Relaxed structures from a DFT study of an adlayer of OH on Al/Ni-terminated NiAl(110)

They can include metastable forms and reference structures, such as a clean host or a free molecule. Learned potentials proposed many of the starting structures, and made any amorphous part.

A slab (Al32HNi32O), relaxed in rev-vdW-DF2 with the first 32 atoms held:
66
Lattice="9.9787 0 0 -3.3262 9.408 0 0 0 22.5" pbc="T T F"
Ni 0 0 6
Al 2.495 0 6
Ni 4.989 0 6
Al 7.484 0 6
Al -0.832 2.352 6
Ni 1.663 2.352 6
Al 4.158 2.352 6
Ni 6.652 2.352 6
Ni -1.663 4.704 6
Al 0.832 4.704 6
Ni 3.326 4.704 6
Al 5.821 4.704 6
Al -2.495 7.056 6
Ni 0 7.056 6
Al 2.495 7.056 6
Ni 4.989 7.056 6
Al 0.832 1.176 8.037
Ni 3.326 1.176 8.037
Al 5.821 1.176 8.037
Ni 8.316 1.176 8.037
Ni 0 3.528 8.037
Al 2.495 3.528 8.037
Ni 4.989 3.528 8.037
Al 7.484 3.528 8.037
Al -0.832 5.88 8.037
Ni 1.663 5.88 8.037
Al 4.158 5.88 8.037
Ni 6.653 5.88 8.037
Ni -1.663 8.232 8.037
Al 0.832 8.232 8.037
Ni 3.326 8.232 8.037
Al 5.821 8.232 8.037
Al 2.504 0 10.047
Ni 1.669 2.346 10.026
Al 4.164 2.337 10.049
Al -0.815 2.374 10.023
Ni 6.661 2.354 10.017
Al 0.827 4.703 10.046
Ni 3.31 4.678 10.009
Al 5.811 4.696 10.037
Ni 8.312 4.705 10.029
Ni 0.002 7.053 10.023
Ni 9.97 0.006 10.063
Al 2.505 7.048 10.076
Al -2.486 7.06 10.054
Ni 5.007 7.07 10.107
Ni 1.686 9.391 10.06
Al 4.165 9.398 10.085
Ni 8.366 1.288 11.923
Ni 6.644 5.853 11.938
Ni 3.332 1.168 11.981
Ni 0.006 3.542 11.977
Ni 4.985 3.51 11.971
Ni 1.643 5.835 11.978
Ni -1.628 8.246 11.975
Ni 3.266 8.235 12.034
Al 5.827 1.201 12.13
Al 4.136 5.812 12.113
Al 0.849 1.187 12.169
Al 2.494 3.51 12.169
Al 7.478 3.544 12.169
Al -0.842 5.884 12.165
Al 0.83 8.212 12.163
Al 5.908 8.228 12.236
O 4.71 8.046 13.597
H 4.602 8.734 14.278

A slab (Al32HNi32O), relaxed in rev-vdW-DF2 with the first 32 atoms held:
66
Lattice="9.9787 0 0 -3.3262 9.408 0 0 0 22.5" pbc="T T F"
Ni 0 0 6
Al 2.495 0 6
Ni 4.989 0 6
Al 7.484 0 6
Al -0.832 2.352 6
Ni 1.663 2.352 6
Al 4.158 2.352 6
Ni 6.652 2.352 6
Ni -1.663 4.704 6
Al 0.832 4.704 6
Ni 3.326 4.704 6
Al 5.821 4.704 6
Al -2.495 7.056 6
Ni 0 7.056 6
Al 2.495 7.056 6
Ni 4.989 7.056 6
Al 0.832 1.176 8.037
Ni 3.326 1.176 8.037
Al 5.821 1.176 8.037
Ni 8.316 1.176 8.037
Ni 0 3.528 8.037
Al 2.495 3.528 8.037
Ni 4.989 3.528 8.037
Al 7.484 3.528 8.037
Al -0.832 5.88 8.037
Ni 1.663 5.88 8.037
Al 4.158 5.88 8.037
Ni 6.653 5.88 8.037
Ni -1.663 8.232 8.037
Al 0.832 8.232 8.037
Ni 3.326 8.232 8.037
Al 5.821 8.232 8.037
Al 7.496 0.004 10.038
Al -0.821 2.344 10.044
Ni 1.682 2.34 10.036
Ni 6.669 2.356 10.014
Al 0.831 4.691 10.038
Ni 3.326 4.699 10.029
Al 5.822 4.703 10.05
Ni 8.317 4.686 10.014
Al 2.512 7.043 10.05
Ni 4.993 7.057 10.029
Ni -3.309 9.393 10.036
Al 4.173 2.355 10.06
Al 7.486 7.039 10.06
Ni 0.013 7.069 10.09
Al -0.819 9.398 10.087
Ni 1.655 9.391 10.089
Ni 8.333 1.167 11.974
Ni 3.361 1.279 11.995
Ni 0.012 3.513 11.975
Ni 5.025 3.548 11.989
Ni 1.67 5.822 11.962
Ni 6.643 5.837 11.989
Ni -1.749 8.163 11.996
Ni 3.382 8.241 11.962
Al 0.811 1.192 12.099
Al 5.873 1.199 12.125
Al -0.837 5.821 12.125
Al 2.514 3.529 12.173
Al 7.504 3.514 12.164
Al 4.161 5.878 12.169
Al 0.972 8.133 12.186
Al 5.827 8.214 12.172
O -0.118 8.903 13.402
H -0.071 8.869 14.373

A slab (Al32HNi32O), relaxed in rev-vdW-DF2 with the first 32 atoms held:
66
Lattice="9.9787 0 0 -3.3262 9.408 0 0 0 22.5" pbc="T T F"
Ni 0 0 6
Al 2.495 0 6
Ni 4.989 0 6
Al 7.484 0 6
Al -0.832 2.352 6
Ni 1.663 2.352 6
Al 4.158 2.352 6
Ni 6.652 2.352 6
Ni -1.663 4.704 6
Al 0.832 4.704 6
Ni 3.326 4.704 6
Al 5.821 4.704 6
Al -2.495 7.056 6
Ni 0 7.056 6
Al 2.495 7.056 6
Ni 4.989 7.056 6
Al 0.832 1.176 8.037
Ni 3.326 1.176 8.037
Al 5.821 1.176 8.037
Ni 8.316 1.176 8.037
Ni 0 3.528 8.037
Al 2.495 3.528 8.037
Ni 4.989 3.528 8.037
Al 7.484 3.528 8.037
Al -0.832 5.88 8.037
Ni 1.663 5.88 8.037
Al 4.158 5.88 8.037
Ni 6.653 5.88 8.037
Ni -1.663 8.232 8.037
Al 0.832 8.232 8.037
Ni 3.326 8.232 8.037
Al 5.821 8.232 8.037
Ni -0.002 0.004 10.028
Al 2.494 0.001 10.047
Ni 1.665 2.349 10.023
Al 0.84 4.704 10.048
Al 2.504 7.039 10.047
Al -2.473 7.081 10.019
Ni 0.012 7.051 10.021
Ni 5.001 7.055 10.019
Ni 1.651 9.379 10.005
Al 4.154 9.397 10.038
Al 4.167 2.344 10.075
Al -0.823 2.355 10.054
Ni 6.672 2.362 10.088
Ni 3.346 4.684 10.055
Al 5.827 4.688 10.106
Ni 8.303 4.706 10.078
Ni 8.31 1.153 11.947
Ni 6.722 6.021 11.92
Ni 3.31 1.129 11.986
Ni 0.033 3.536 11.976
Ni 1.679 5.868 11.98
Ni 3.329 8.204 11.971
Ni -1.648 8.251 11.977
Al 5.805 1.097 12.08
Ni 4.915 3.485 12.055
Al 4.172 5.893 12.121
Al 0.823 1.179 12.169
Al 2.491 3.505 12.167
Al 7.568 3.508 12.242
Al -0.799 5.895 12.162
Al 0.837 8.21 12.167
Al 5.82 8.254 12.17
O 6.39 3.674 13.604
H 6.364 3.055 14.356

A slab (Al32H4Ni32O4), relaxed in rev-vdW-DF2 with the first 32 atoms held:
72
Lattice="9.9787 0 0 -3.3262 9.408 0 0 0 22.5" pbc="T T F"
Ni 0 0 6
Al 2.495 0 6
Ni 4.989 0 6
Al 7.484 0 6
Al -0.832 2.352 6
Ni 1.663 2.352 6
Al 4.158 2.352 6
Ni 6.652 2.352 6
Ni -1.663 4.704 6
Al 0.832 4.704 6
Ni 3.326 4.704 6
Al 5.821 4.704 6
Al -2.495 7.056 6
Ni 0 7.056 6
Al 2.495 7.056 6
Ni 4.989 7.056 6
Al 0.832 1.176 8.037
Ni 3.326 1.176 8.037
Al 5.821 1.176 8.037
Ni 8.316 1.176 8.037
Ni 0 3.528 8.037
Al 2.495 3.528 8.037
Ni 4.989 3.528 8.037
Al 7.484 3.528 8.037
Al -0.832 5.88 8.037
Ni 1.663 5.88 8.037
Al 4.158 5.88 8.037
Ni 6.653 5.88 8.037
Ni -1.663 8.232 8.037
Al 0.832 8.232 8.037
Ni 3.326 8.232 8.037
Al 5.821 8.232 8.037
Al 2.483 0.009 10.014
Al 7.461 0.016 10.041
Ni 9.951 0.019 10.035
Ni 1.636 2.371 10.036
Al 4.146 2.361 10.014
Al 9.124 2.368 10.041
Al 0.809 4.72 10.041
Ni 3.299 4.723 10.035
Al 5.809 4.713 10.014
Al 2.472 7.072 10.041
Ni 4.962 7.075 10.036
Al 7.472 7.065 10.014
Ni 4.984 0.004 10.134
Ni 6.646 2.356 10.134
Ni 8.31 4.708 10.134
Ni -0.006 7.06 10.134
Ni 8.411 1.109 11.938
Ni 3.288 1.203 11.911
Ni 0.095 3.461 11.938
Ni 4.951 3.555 11.911
Ni 1.758 5.813 11.938
Ni 6.614 5.907 11.911
Ni 3.422 8.165 11.938
Ni -1.702 8.259 11.911
Al 0.867 1.151 12.163
Al 2.53 3.503 12.163
Al 4.194 5.855 12.163
Al 5.857 8.207 12.163
Al 5.752 1.224 12.265
Al 7.415 3.576 12.265
Al -0.9 5.928 12.265
Al 0.763 8.28 12.265
O 7.12 2.021 13.42
O -1.194 4.373 13.42
O 0.468 6.725 13.42
O 2.132 9.076 13.42
H 7.345 1.862 14.358
H -0.966 4.211 14.357
H 0.693 6.566 14.358
H 2.36 8.915 14.356

A slab (Al32H4Ni32O4), relaxed in rev-vdW-DF2 with the first 32 atoms held:
72
Lattice="9.9787 0 0 -3.3262 9.408 0 0 0 22.5" pbc="T T F"
Ni 0 0 6
Al 2.495 0 6
Ni 4.989 0 6
Al 7.484 0 6
Al -0.832 2.352 6
Ni 1.663 2.352 6
Al 4.158 2.352 6
Ni 6.652 2.352 6
Ni -1.663 4.704 6
Al 0.832 4.704 6
Ni 3.326 4.704 6
Al 5.821 4.704 6
Al -2.495 7.056 6
Ni 0 7.056 6
Al 2.495 7.056 6
Ni 4.989 7.056 6
Al 0.832 1.176 8.037
Ni 3.326 1.176 8.037
Al 5.821 1.176 8.037
Ni 8.316 1.176 8.037
Ni 0 3.528 8.037
Al 2.495 3.528 8.037
Ni 4.989 3.528 8.037
Al 7.484 3.528 8.037
Al -0.832 5.88 8.037
Ni 1.663 5.88 8.037
Al 4.158 5.88 8.037
Ni 6.653 5.88 8.037
Ni -1.663 8.232 8.037
Al 0.832 8.232 8.037
Ni 3.326 8.232 8.037
Al 5.821 8.232 8.037
Ni 9.935 0.034 10.021
Ni 1.678 2.344 9.989
Al 4.166 2.346 10.021
Al 9.135 2.38 10.042
Al 0.827 4.704 9.994
Ni 3.333 4.691 9.991
Al 5.825 4.719 10.019
Al 2.469 7.055 10.034
Ni 4.95 7.087 10.024
Al 7.473 7.065 10.014
Al -0.841 9.396 10.022
Al 7.45 0.027 10.065
Ni 6.657 2.374 10.149
Ni 1.648 9.398 10.143
Ni -1.659 4.723 10.174
Ni -0.015 7.041 10.172
Ni 3.287 1.181 11.902
Ni 0.119 3.529 11.889
Ni 4.965 3.569 11.905
Ni 1.681 5.788 11.882
Ni 6.605 5.944 11.899
Ni 3.372 8.132 11.943
Ni -1.764 8.274 11.901
Ni 8.42 1.166 11.951
Al 4.153 5.848 12.15
Al 5.811 8.235 12.148
Al 0.862 1.194 12.154
Al 2.531 3.506 12.17
Al 5.746 1.223 12.286
Al 0.765 8.195 12.347
Al 7.468 3.622 12.366
Al -0.83 5.882 12.468
O 7.082 2.032 13.439
O 2.106 9.094 13.44
O -1.562 4.598 13.727
O -0.068 7.145 13.731
H -0.894 4.143 14.284
H -0.694 7.596 14.336
H 7.282 1.884 14.385
H 2.368 8.861 14.352

A slab (Al32H4Ni32O4), relaxed in rev-vdW-DF2 with the first 32 atoms held:
72
Lattice="9.9787 0 0 -3.3262 9.408 0 0 0 22.5" pbc="T T F"
Ni 0 0 6
Al 2.495 0 6
Ni 4.989 0 6
Al 7.484 0 6
Al -0.832 2.352 6
Ni 1.663 2.352 6
Al 4.158 2.352 6
Ni 6.652 2.352 6
Ni -1.663 4.704 6
Al 0.832 4.704 6
Ni 3.326 4.704 6
Al 5.821 4.704 6
Al -2.495 7.056 6
Ni 0 7.056 6
Al 2.495 7.056 6
Ni 4.989 7.056 6
Al 0.832 1.176 8.037
Ni 3.326 1.176 8.037
Al 5.821 1.176 8.037
Ni 8.316 1.176 8.037
Ni 0 3.528 8.037
Al 2.495 3.528 8.037
Ni 4.989 3.528 8.037
Al 7.484 3.528 8.037
Al -0.832 5.88 8.037
Ni 1.663 5.88 8.037
Al 4.158 5.88 8.037
Ni 6.653 5.88 8.037
Ni -1.663 8.232 8.037
Al 0.832 8.232 8.037
Ni 3.326 8.232 8.037
Al 5.821 8.232 8.037
Al 2.482 0.023 10.004
Al 4.145 2.375 10.004
Al 5.808 4.727 10.004
Al 7.471 7.079 10.004
Ni 4.997 0.016 10.12
Ni 9.94 0.018 10.056
Al 9.113 2.345 10.059
Ni 1.625 2.37 10.056
Ni 6.66 2.368 10.12
Ni -1.656 4.72 10.12
Al 0.798 4.697 10.059
Ni 3.288 4.722 10.056
Al 2.461 7.049 10.059
Ni 0.007 7.072 10.12
Ni 4.951 7.074 10.056
Al 4.124 9.401 10.059
Ni 3.314 1.221 11.912
Ni 4.977 3.573 11.912
Ni 6.64 5.925 11.912
Ni -1.675 8.277 11.912
Ni 8.364 1.031 11.985
Ni 0.048 3.383 11.985
Ni 1.711 5.735 11.985
Ni 3.374 8.087 11.985
Al 0.867 1.127 12.149
Al 2.53 3.479 12.149
Al 4.193 5.831 12.149
Al 5.856 8.183 12.149
Al 5.745 1.312 12.191
Al 7.408 3.664 12.191
Al -0.908 6.016 12.191
Al 0.755 8.368 12.191
O 6.988 1.244 13.541
O 8.651 3.596 13.541
O 0.336 5.948 13.541
O 1.999 8.3 13.541
H 6.908 0.448 14.102
H 8.571 2.8 14.102
H 0.256 5.152 14.102
H 1.919 7.504 14.102

A slab (Al32H4Ni32O4), relaxed in rev-vdW-DF2 with the first 32 atoms held:
72
Lattice="9.9787 0 0 -3.3262 9.408 0 0 0 22.5" pbc="T T F"
Ni 0 0 6
Al 2.495 0 6
Ni 4.989 0 6
Al 7.484 0 6
Al -0.832 2.352 6
Ni 1.663 2.352 6
Al 4.158 2.352 6
Ni 6.652 2.352 6
Ni -1.663 4.704 6
Al 0.832 4.704 6
Ni 3.326 4.704 6
Al 5.821 4.704 6
Al -2.495 7.056 6
Ni 0 7.056 6
Al 2.495 7.056 6
Ni 4.989 7.056 6
Al 0.832 1.176 8.037
Ni 3.326 1.176 8.037
Al 5.821 1.176 8.037
Ni 8.316 1.176 8.037
Ni 0 3.528 8.037
Al 2.495 3.528 8.037
Ni 4.989 3.528 8.037
Al 7.484 3.528 8.037
Al -0.832 5.88 8.037
Ni 1.663 5.88 8.037
Al 4.158 5.88 8.037
Ni 6.653 5.88 8.037
Ni -1.663 8.232 8.037
Al 0.832 8.232 8.037
Ni 3.326 8.232 8.037
Al 5.821 8.232 8.037
Al 4.171 2.327 10.005
Al 5.834 4.679 10.005
Al -2.481 7.031 10.005
Al -0.818 9.383 10.005
Al 7.521 0.012 10.062
Ni 1.656 2.331 10.109
Ni 6.691 2.336 10.057
Al -0.795 2.364 10.062
Ni -1.625 4.688 10.057
Al 0.868 4.716 10.062
Ni 3.32 4.683 10.11
Ni 0.039 7.04 10.057
Ni 4.983 7.035 10.109
Al 2.531 7.068 10.062
Ni 1.702 9.392 10.057
Ni 6.646 9.387 10.109
Ni 3.333 1.13 11.918
Ni 4.996 3.482 11.918
Ni 6.66 5.834 11.918
Ni -1.656 8.186 11.918
Ni 8.279 1.337 11.986
Ni -0.036 3.689 11.987
Ni 1.626 6.04 11.986
Ni 3.29 8.393 11.986
Al 0.891 1.031 12.175
Al 5.785 1.23 12.154
Al 2.554 3.383 12.175
Al 7.448 3.582 12.155
Al 4.217 5.735 12.175
Al -0.867 5.934 12.155
Al 5.88 8.087 12.176
Al 0.796 8.286 12.154
O -0.281 1.278 13.56
O 1.382 3.63 13.56
O 3.045 5.982 13.56
O 4.709 8.334 13.561
H 9.436 0.538 14.144
H 1.121 2.889 14.145
H 2.784 5.242 14.145
H 4.448 7.594 14.145

A slab (Al32H6Ni32O6), relaxed in rev-vdW-DF2 with the first 32 atoms held:
76
Lattice="9.9787 0 0 -3.3262 9.408 0 0 0 22.5" pbc="T T F"
Ni 0 0 6
Al 2.495 0 6
Ni 4.989 0 6
Al 7.484 0 6
Al -0.832 2.352 6
Ni 1.663 2.352 6
Al 4.158 2.352 6
Ni 6.652 2.352 6
Ni -1.663 4.704 6
Al 0.832 4.704 6
Ni 3.326 4.704 6
Al 5.821 4.704 6
Al -2.495 7.056 6
Ni 0 7.056 6
Al 2.495 7.056 6
Ni 4.989 7.056 6
Al 0.832 1.176 8.037
Ni 3.326 1.176 8.037
Al 5.821 1.176 8.037
Ni 8.316 1.176 8.037
Ni 0 3.528 8.037
Al 2.495 3.528 8.037
Ni 4.989 3.528 8.037
Al 7.484 3.528 8.037
Al -0.832 5.88 8.037
Ni 1.663 5.88 8.037
Al 4.158 5.88 8.037
Ni 6.653 5.88 8.037
Ni -1.663 8.232 8.037
Al 0.832 8.232 8.037
Ni 3.326 8.232 8.037
Al 5.821 8.232 8.037
Al 7.486 0.006 10.022
Al 4.134 2.345 10.002
Al 9.138 2.35 10.016
Al 0.827 4.698 10.011
Al 5.815 4.717 10.009
Al -2.484 7.082 9.998
Ni 0.003 7.057 10.03
Al 2.501 7.059 10.011
Al -0.845 9.4 10.01
Ni 5 0.027 10.087
Ni 1.658 2.344 10.123
Ni 6.64 2.357 10.144
Ni 3.326 4.706 10.114
Ni 8.286 4.687 10.085
Ni 4.998 7.06 10.117
Ni -3.319 9.404 10.139
Ni 5.09 3.419 11.807
Ni 6.803 5.863 11.831
Ni 3.418 1.056 11.861
Ni 8.29 1.202 11.919
Ni -0.012 3.511 11.914
Ni 1.683 5.864 11.904
Ni -1.535 8.146 11.922
Ni 3.344 8.237 11.917
Al -0.74 5.839 12.14
Al 0.904 8.158 12.137
Al 0.79 1.203 12.294
Al 2.472 3.538 12.285
Al 4.143 5.885 12.29
Al 5.774 8.237 12.301
Al 5.862 1.099 12.498
Al 7.566 3.533 12.49
O 2.261 1.953 13.391
O 3.922 4.268 13.362
O 5.574 6.557 13.399
O -2.816 9.028 13.414
O 6.908 3.891 14.125
H 4.433 3.958 14.142
H 6.018 6.041 14.113
O 5.468 1.433 14.241
H 2.732 1.722 14.219
H -2.616 8.868 14.357
H 6.534 3.068 14.517
H 5.708 0.714 14.851

A slab (Al32H6Ni32O6), relaxed in rev-vdW-DF2 with the first 32 atoms held:
76
Lattice="9.9787 0 0 -3.3262 9.408 0 0 0 22.5" pbc="T T F"
Ni 0 0 6
Al 2.495 0 6
Ni 4.989 0 6
Al 7.484 0 6
Al -0.832 2.352 6
Ni 1.663 2.352 6
Al 4.158 2.352 6
Ni 6.652 2.352 6
Ni -1.663 4.704 6
Al 0.832 4.704 6
Ni 3.326 4.704 6
Al 5.821 4.704 6
Al -2.495 7.056 6
Ni 0 7.056 6
Al 2.495 7.056 6
Ni 4.989 7.056 6
Al 0.832 1.176 8.037
Ni 3.326 1.176 8.037
Al 5.821 1.176 8.037
Ni 8.316 1.176 8.037
Ni 0 3.528 8.037
Al 2.495 3.528 8.037
Ni 4.989 3.528 8.037
Al 7.484 3.528 8.037
Al -0.832 5.88 8.037
Ni 1.663 5.88 8.037
Al 4.158 5.88 8.037
Ni 6.653 5.88 8.037
Ni -1.663 8.232 8.037
Al 0.832 8.232 8.037
Ni 3.326 8.232 8.037
Al 5.821 8.232 8.037
Al 7.482 0.002 9.968
Al 4.158 2.352 10.033
Al 9.134 2.361 10.015
Al 0.829 4.706 9.968
Al 5.827 4.7 10.019
Al -2.494 7.056 10.033
Al 2.481 7.065 10.015
Al -0.825 9.403 10.02
Ni 0.018 0.031 10.08
Ni 4.993 0.003 10.132
Ni 1.64 2.325 10.081
Ni 6.652 2.348 10.133
Ni -1.66 4.707 10.132
Ni 3.344 4.735 10.08
Ni 4.966 7.029 10.08
Ni -0.001 7.052 10.133
Ni 8.408 1.048 11.83
Ni 0.151 3.484 11.829
Ni 1.756 5.752 11.83
Ni 3.478 8.188 11.829
Ni 3.306 1.143 11.939
Ni 5.014 3.559 11.94
Ni 6.633 5.847 11.94
Ni -1.638 8.262 11.94
Al 2.588 3.462 12.116
Al 5.915 8.166 12.116
Al 5.8 1.189 12.325
Al 7.471 3.537 12.309
Al -0.852 5.893 12.326
Al 0.818 8.241 12.31
Al 0.868 1.151 12.548
Al 4.194 5.855 12.548
O 7.295 1.93 13.39
O -1.052 4.234 13.391
O 0.644 6.635 13.39
O 2.275 8.938 13.391
H 7.878 1.663 14.138
H -0.601 3.764 14.131
H 1.229 6.367 14.136
H 2.726 8.466 14.13
O 0.231 1.608 14.196
O 3.556 6.312 14.197
H 0.728 1.263 14.958
H 4.049 5.964 14.959

A slab (Al32H6Ni32O6), relaxed in rev-vdW-DF2 with the first 32 atoms held:
76
Lattice="9.9787 0 0 -3.3262 9.408 0 0 0 22.5" pbc="T T F"
Ni 0 0 6
Al 2.495 0 6
Ni 4.989 0 6
Al 7.484 0 6
Al -0.832 2.352 6
Ni 1.663 2.352 6
Al 4.158 2.352 6
Ni 6.652 2.352 6
Ni -1.663 4.704 6
Al 0.832 4.704 6
Ni 3.326 4.704 6
Al 5.821 4.704 6
Al -2.495 7.056 6
Ni 0 7.056 6
Al 2.495 7.056 6
Ni 4.989 7.056 6
Al 0.832 1.176 8.037
Ni 3.326 1.176 8.037
Al 5.821 1.176 8.037
Ni 8.316 1.176 8.037
Ni 0 3.528 8.037
Al 2.495 3.528 8.037
Ni 4.989 3.528 8.037
Al 7.484 3.528 8.037
Al -0.832 5.88 8.037
Ni 1.663 5.88 8.037
Al 4.158 5.88 8.037
Ni 6.653 5.88 8.037
Ni -1.663 8.232 8.037
Al 0.832 8.232 8.037
Ni 3.326 8.232 8.037
Al 5.821 8.232 8.037
Al 2.508 0.05 9.964
Al 4.146 2.349 9.981
Ni 6.674 2.296 10.001
Al 0.837 4.713 10.021
Al 5.794 4.671 9.989
Al 2.492 7.033 10.028
Ni 1.691 9.395 9.975
Al 4.175 9.375 10.012
Al -0.81 2.368 10.075
Ni -1.659 4.756 10.087
Ni 4.988 7.029 10.132
Ni -0.042 7.081 10.052
Al 7.462 7.082 10.054
Ni 0.014 0.04 10.158
Ni 3.317 4.681 10.204
Ni 1.637 2.347 10.331
Ni -1.49 8.318 11.818
Ni 3.44 1.139 11.861
Ni 8.178 1.093 11.938
Ni 4.994 3.412 11.864
Ni 6.67 5.734 11.857
Ni 1.555 5.928 11.937
Ni 3.332 8.2 11.914
Al 7.439 3.491 12.03
Ni 0.021 3.776 11.982
Al 0.913 8.253 12.136
Al 5.82 1.126 12.181
Al 5.825 8.247 12.308
Al 4.124 5.86 12.371
Al 2.538 3.567 12.543
Al -0.874 5.979 12.532
Al 1.081 1.165 12.686
O -0.453 2.013 13.245
O 5.586 6.672 13.395
O -2.784 8.904 13.513
O 3.367 4.824 13.771
O 2.041 2.273 13.922
H -2.258 8.207 14.013
H -0.6 2.073 14.208
H 6.081 6.408 14.201
O -1.491 6.55 14.176
H 2.869 1.895 14.286
H 2.777 5.281 14.406
H -0.869 6.456 14.918

A slab (Al32H8Ni32O8), relaxed in rev-vdW-DF2 with the first 32 atoms held:
80
Lattice="9.9787 0 0 -3.3262 9.408 0 0 0 22.5" pbc="T T F"
Ni 0 0 6
Al 2.495 0 6
Ni 4.989 0 6
Al 7.484 0 6
Al -0.832 2.352 6
Ni 1.663 2.352 6
Al 4.158 2.352 6
Ni 6.652 2.352 6
Ni -1.663 4.704 6
Al 0.832 4.704 6
Ni 3.326 4.704 6
Al 5.821 4.704 6
Al -2.495 7.056 6
Ni 0 7.056 6
Al 2.495 7.056 6
Ni 4.989 7.056 6
Al 0.832 1.176 8.037
Ni 3.326 1.176 8.037
Al 5.821 1.176 8.037
Ni 8.316 1.176 8.037
Ni 0 3.528 8.037
Al 2.495 3.528 8.037
Ni 4.989 3.528 8.037
Al 7.484 3.528 8.037
Al -0.832 5.88 8.037
Ni 1.663 5.88 8.037
Al 4.158 5.88 8.037
Ni 6.653 5.88 8.037
Ni -1.663 8.232 8.037
Al 0.832 8.232 8.037
Ni 3.326 8.232 8.037
Al 5.821 8.232 8.037
Al 2.501 0.004 9.967
Al 4.148 2.352 9.991
Al 0.86 4.718 9.998
Al 5.834 4.685 9.964
Al 2.497 7.048 10.007
Al -2.493 7.068 9.993
Al 4.157 9.374 9.994
Ni 4.996 0.012 10.064
Al -0.826 2.35 10.068
Ni 3.354 4.706 10.133
Ni -0.014 7.05 10.058
Ni 4.997 7.035 10.111
Ni 0.035 0.017 10.183
Ni 1.651 2.322 10.193
Ni 6.659 2.309 10.187
Ni -1.624 4.707 10.181
Ni 3.457 1.053 11.832
Ni 5.099 3.459 11.811
Ni 6.742 5.778 11.778
Ni -1.485 8.17 11.83
Ni 8.204 0.993 11.912
Ni 0.122 3.715 11.929
Ni 1.712 5.874 11.943
Ni 3.347 8.179 11.926
Al 0.931 8.156 12.129
Al 7.527 3.484 12.284
Al 2.548 3.554 12.295
Al 5.823 8.185 12.297
Al 0.936 1.123 12.408
Al 4.2 5.891 12.351
Al 5.838 1.077 12.491
Al -0.748 5.908 12.526
O -0.398 2.064 13.178
O 2.38 1.96 13.408
O 3.992 4.274 13.41
O 5.659 6.647 13.434
O -2.684 8.892 13.386
H 9.084 2.39 13.972
H 6.452 6.345 13.972
O 7.57 3.406 14.102
O -1.635 6.082 14.111
O 5.471 1.497 14.236
H 2.923 1.73 14.19
H -2.343 8.495 14.213
H 4.388 3.975 14.254
H 6.86 2.804 14.431
H -1.795 5.192 14.505
H 5.656 0.772 14.859

A slab (Al32H8Ni32O8), relaxed in rev-vdW-DF2 with the first 32 atoms held:
80
Lattice="9.9787 0 0 -3.3262 9.408 0 0 0 22.5" pbc="T T F"
Ni 0 0 6
Al 2.495 0 6
Ni 4.989 0 6
Al 7.484 0 6
Al -0.832 2.352 6
Ni 1.663 2.352 6
Al 4.158 2.352 6
Ni 6.652 2.352 6
Ni -1.663 4.704 6
Al 0.832 4.704 6
Ni 3.326 4.704 6
Al 5.821 4.704 6
Al -2.495 7.056 6
Ni 0 7.056 6
Al 2.495 7.056 6
Ni 4.989 7.056 6
Al 0.832 1.176 8.037
Ni 3.326 1.176 8.037
Al 5.821 1.176 8.037
Ni 8.316 1.176 8.037
Ni 0 3.528 8.037
Al 2.495 3.528 8.037
Ni 4.989 3.528 8.037
Al 7.484 3.528 8.037
Al -0.832 5.88 8.037
Ni 1.663 5.88 8.037
Al 4.158 5.88 8.037
Ni 6.653 5.88 8.037
Ni -1.663 8.232 8.037
Al 0.832 8.232 8.037
Ni 3.326 8.232 8.037
Al 5.821 8.232 8.037
Al -0.819 2.342 10.011
Al 4.17 2.345 9.981
Al 0.844 4.694 10.01
Al 5.833 4.697 9.98
Al -2.483 7.049 9.981
Al 2.507 7.046 10.01
Al -0.82 9.401 9.98
Al 4.17 9.398 10.01
Ni 1.681 2.341 10.107
Ni 6.672 2.337 10.145
Ni -1.644 4.689 10.145
Ni 3.344 4.692 10.107
Ni 0.019 7.041 10.145
Ni 5.007 7.044 10.107
Ni -3.309 9.396 10.107
Ni 1.682 9.393 10.145
Ni 3.46 1.083 11.793
Ni 5.123 3.436 11.793
Ni 6.786 5.787 11.793
Ni -1.529 8.14 11.793
Ni 8.361 1.142 11.896
Ni 0.046 3.495 11.896
Ni 1.709 5.847 11.896
Ni 3.372 8.199 11.896
Al 0.838 1.156 12.311
Al 2.502 3.508 12.312
Al 4.165 5.86 12.312
Al 5.828 8.212 12.311
Al 5.937 1.103 12.434
Al 7.6 3.454 12.434
Al -0.716 5.807 12.434
Al 0.947 8.159 12.435
O 2.296 1.874 13.373
O 3.96 4.226 13.374
O 5.622 6.58 13.373
O -2.693 8.931 13.373
O 5.479 1.422 14.139
O 7.143 3.772 14.14
O -1.175 6.126 14.139
O 0.489 8.478 14.139
H 2.77 1.51 14.152
H 4.433 3.86 14.153
H 6.097 6.216 14.153
H -2.219 8.566 14.152
H 5.095 0.628 14.571
H 6.758 2.978 14.57
H -1.557 5.331 14.571
H 0.105 7.684 14.571
